Relaxed structures: P63/mmc InGaO3(11-20) on Fm-3m SrS(100)

1 cell of InGaO3(11-20) on 4 of SrS(100), with [1-100] along [001]; the film is strained by +4.7% and +0.2% in the plane and −2.0% along its normal. The learned potential PET-MAD placed the film on the substrate, for up to three pairs of terminations. DFT then relaxed up to 6 Å on each side of the interface, with the rest of the substrate held and the rest of the film rigid, and the same atoms of each slab alone.

The interface (22 Ga, 22 In, 66 O, 24 S and 24 Sr atoms), relaxed in r2SCAN+rVV10:
158
Lattice="4.2603 4.2603 0 -8.5205 8.5205 0 0 0 48" pbc="T T F"
S 0.004 0.003 7.189
Sr -2.126 2.133 7.235
Sr 2.134 2.133 7.235
S -4.257 4.264 7.189
S 0.004 4.264 7.189
Sr -6.387 6.393 7.235
Sr -2.126 6.393 7.235
S -4.257 8.524 7.189
Sr 0.005 0.004 10.177
S -2.127 2.134 10.192
S 2.133 2.134 10.192
Sr -4.255 4.264 10.177
Sr 0.005 4.264 10.177
S -6.387 6.395 10.192
S -2.127 6.395 10.192
Sr -4.255 8.524 10.177
S 0 0 13.199
Sr -2.13 2.13 13.199
Sr 2.13 2.13 13.199
S -4.26 4.26 13.199
S 0 4.26 13.199
Sr -6.39 6.39 13.199
Sr -2.13 6.39 13.199
S -4.26 8.521 13.199
Sr 0 0 16.211
S -2.13 2.13 16.211
S 2.13 2.13 16.211
Sr -4.26 4.26 16.211
Sr 0 4.26 16.211
S -6.39 6.39 16.211
S -2.13 6.39 16.211
Sr -4.26 8.521 16.211
Sr 2.133 2.14 19.171
S -0.025 4.24 19.194
Sr -6.359 6.409 19.244
Sr -2.139 6.388 19.17
Sr 2.112 6.359 19.244
S -4.24 8.546 19.194
S -8.506 8.521 19.252
S 0 8.507 19.252
S 2.146 2.178 22.102
S -2.176 6.377 22.102
Sr -0.1 4.211 22.179
Sr -4.209 8.623 22.178
S 2.107 6.323 22.292
S -6.322 6.415 22.292
Sr -8.452 8.531 22.508
Sr -0.009 8.454 22.508
O 2.924 4.293 24.545
O -4.291 5.599 24.545
O -0.028 6.89 24.523
O -6.889 8.55 24.523
In 2.026 2.286 24.616
O 0.289 4.085 24.553
Ga 1.469 5.622 24.598
In -2.284 6.497 24.615
Ga -5.621 7.054 24.598
O -4.083 8.234 24.553
Ga -0.63 3.532 26.123
O -2.028 4.904 26.057
In -8.379 8.408 26.103
In 0.115 8.381 26.102
Ga -3.531 9.154 26.122
O -4.903 10.552 26.057
O 0.672 2.058 26.224
O -2.071 2.204 26.152
O -2.057 7.851 26.223
O -2.202 10.594 26.151
O 2.865 4.203 27.724
O -4.202 5.656 27.725
O 0.094 4.269 27.755
Ga 1.52 5.626 27.763
In -2.038 6.311 27.767
Ga -5.624 7.003 27.762
O 0.094 6.983 27.776
O -6.979 8.43 27.775
O -4.27 8.431 27.754
In -6.309 10.561 27.769
O -2.013 2.115 29.371
O 0.735 2.075 29.37
Ga -0.621 3.508 29.371
In -4.194 4.196 29.371
O -2.039 4.88 29.372
O -2.088 7.772 29.371
In -8.454 8.456 29.37
Ga -3.508 9.143 29.37
O -2.114 10.536 29.37
O -4.864 10.576 29.371
O 0.117 4.245 31
O 2.865 4.205 30.998
O -4.219 5.642 30.999
Ga 1.509 5.638 31
In -2.064 6.326 31
Ga -5.638 7.013 30.998
O 0.092 7.01 31.001
O -6.994 8.446 31
O -4.244 8.406 30.998
In -6.324 10.586 30.999
O -2.013 2.115 32.628
O 0.735 2.075 32.627
Ga -0.621 3.508 32.628
In -4.194 4.196 32.628
O -2.039 4.88 32.629
O -2.088 7.772 32.627
In -8.454 8.456 32.627
Ga -3.508 9.143 32.627
O -2.114 10.536 32.627
O -4.864 10.576 32.628
O 0.117 4.245 34.256
O 2.865 4.205 34.255
O -4.219 5.642 34.256
Ga 1.509 5.638 34.256
In -2.064 6.326 34.256
Ga -5.638 7.013 34.255
O 0.092 7.01 34.257
O -6.994 8.446 34.256
O -4.244 8.406 34.255
In -6.324 10.586 34.255
O -2.013 2.115 35.884
O 0.735 2.075 35.883
Ga -0.621 3.508 35.884
In -4.194 4.196 35.884
O -2.039 4.88 35.885
O -2.088 7.772 35.884
In -8.454 8.456 35.883
Ga -3.508 9.143 35.883
O -2.114 10.536 35.883
O -4.864 10.576 35.884
O 0.131 4.159 37.53
O 2.864 4.231 37.48
Ga 1.472 5.615 37.47
O -4.23 5.655 37.481
In -2.12 6.352 37.48
O 0.057 6.971 37.535
Ga -5.613 7.05 37.468
O -4.161 8.393 37.528
O -6.968 8.464 37.534
In -6.353 10.642 37.475
O -2.156 4.734 38.947
O -4.737 10.675 38.944
Ga -0.699 3.384 39.123
O 2.248 6.218 39.134
O -6.214 6.269 39.131
Ga -3.385 9.22 39.121
O 0.749 2.034 39.203
O -2.034 7.771 39.202
In -4.236 12.754 39.249
In -4.235 4.235 39.251
Ga 1.261 5.331 40.521
Ga -5.331 7.259 40.519
In -1.813 6.06 40.588
In -6.06 10.334 40.585
O 2.597 3.983 40.736
O -0.294 4.31 40.696
O -3.983 5.921 40.739
O -4.311 8.814 40.691
O 0.14 6.885 40.805
O -6.884 8.379 40.803

The strained slab of P63/mmc InGaO3(11-20) alone (22 Ga, 22 In and 66 O atoms), relaxed in r2SCAN+rVV10:
110
Lattice="4.2603 4.2603 0 -8.5205 8.5205 0 0 0 30.24" pbc="T T F"
O 2.756 4.268 6.962
O -4.263 5.768 6.962
O -0.137 6.725 7.006
O -6.721 8.662 7.007
O 0.185 3.841 7.058
O -3.836 8.341 7.057
In 1.938 2.309 7.166
Ga 1.207 5.386 7.231
In -2.304 6.587 7.165
Ga -5.381 7.318 7.23
In -4.139 4.146 8.5
O -2.082 4.881 8.543
In -8.402 8.403 8.5
O -4.877 10.606 8.544
Ga -0.738 3.426 8.624
O -6.385 6.441 8.611
O 2.084 6.39 8.613
Ga -3.422 9.264 8.623
O 0.609 1.97 8.797
O -1.967 7.916 8.796
O 0.04 4.25 10.216
O 2.841 4.19 10.21
O -4.187 5.681 10.211
O -4.25 8.488 10.216
Ga 1.491 5.6 10.277
In -2.008 6.3 10.267
Ga -5.596 7.033 10.276
O 0.106 6.987 10.27
O -6.981 8.419 10.268
In -6.296 10.533 10.27
O -2.009 2.113 11.863
O 0.739 2.073 11.861
Ga -0.617 3.506 11.862
In -4.19 4.194 11.863
O -2.035 4.878 11.864
O -2.085 7.77 11.862
In -8.45 8.453 11.861
Ga -3.504 9.141 11.861
O -2.11 10.534 11.861
O -4.86 10.574 11.862
O 0.121 4.243 13.491
O 2.869 4.203 13.489
O -4.215 5.64 13.49
Ga 1.513 5.636 13.491
In -2.06 6.324 13.491
Ga -5.634 7.011 13.49
O 0.096 7.008 13.492
O -6.99 8.444 13.491
O -4.24 8.403 13.49
In -6.32 10.583 13.49
O -2.009 2.113 15.119
O 0.739 2.073 15.118
Ga -0.617 3.506 15.119
In -4.19 4.194 15.119
O -2.035 4.878 15.12
O -2.085 7.77 15.118
In -8.45 8.453 15.118
Ga -3.504 9.141 15.118
O -2.11 10.534 15.118
O -4.86 10.574 15.119
O 0.121 4.243 16.747
O 2.869 4.203 16.746
O -4.215 5.64 16.747
Ga 1.513 5.636 16.747
In -2.06 6.324 16.747
Ga -5.634 7.011 16.746
O 0.096 7.008 16.748
O -6.99 8.444 16.747
O -4.24 8.403 16.746
In -6.32 10.583 16.746
O -2.009 2.113 18.375
O 0.739 2.073 18.374
Ga -0.617 3.506 18.375
In -4.19 4.194 18.375
O -2.035 4.878 18.376
O -2.085 7.77 18.375
In -8.45 8.453 18.374
Ga -3.504 9.141 18.374
O -2.11 10.534 18.374
O -4.86 10.574 18.375
O 0.135 4.157 20.021
O 2.868 4.229 19.971
Ga 1.476 5.613 19.961
O -4.226 5.653 19.972
In -2.116 6.349 19.971
Ga -5.609 7.048 19.959
O 0.061 6.968 20.026
O -4.157 8.391 20.019
O -6.964 8.462 20.025
In -6.349 10.64 19.966
O -2.152 4.732 21.438
O -4.733 10.673 21.435
Ga -0.695 3.382 21.615
O 2.252 6.216 21.625
O -6.21 6.266 21.622
Ga -3.381 9.218 21.612
O 0.753 2.032 21.693
In -4.231 4.233 21.742
O -2.03 7.769 21.693
In -8.492 8.492 21.74
Ga 1.265 5.329 23.012
Ga -5.327 7.257 23.01
In -1.809 6.058 23.079
In -6.056 10.332 23.076
O 2.601 3.981 23.227
O -0.29 4.308 23.187
O -3.979 5.919 23.23
O -4.307 8.812 23.182
O 0.144 6.883 23.296
O -6.88 8.377 23.294
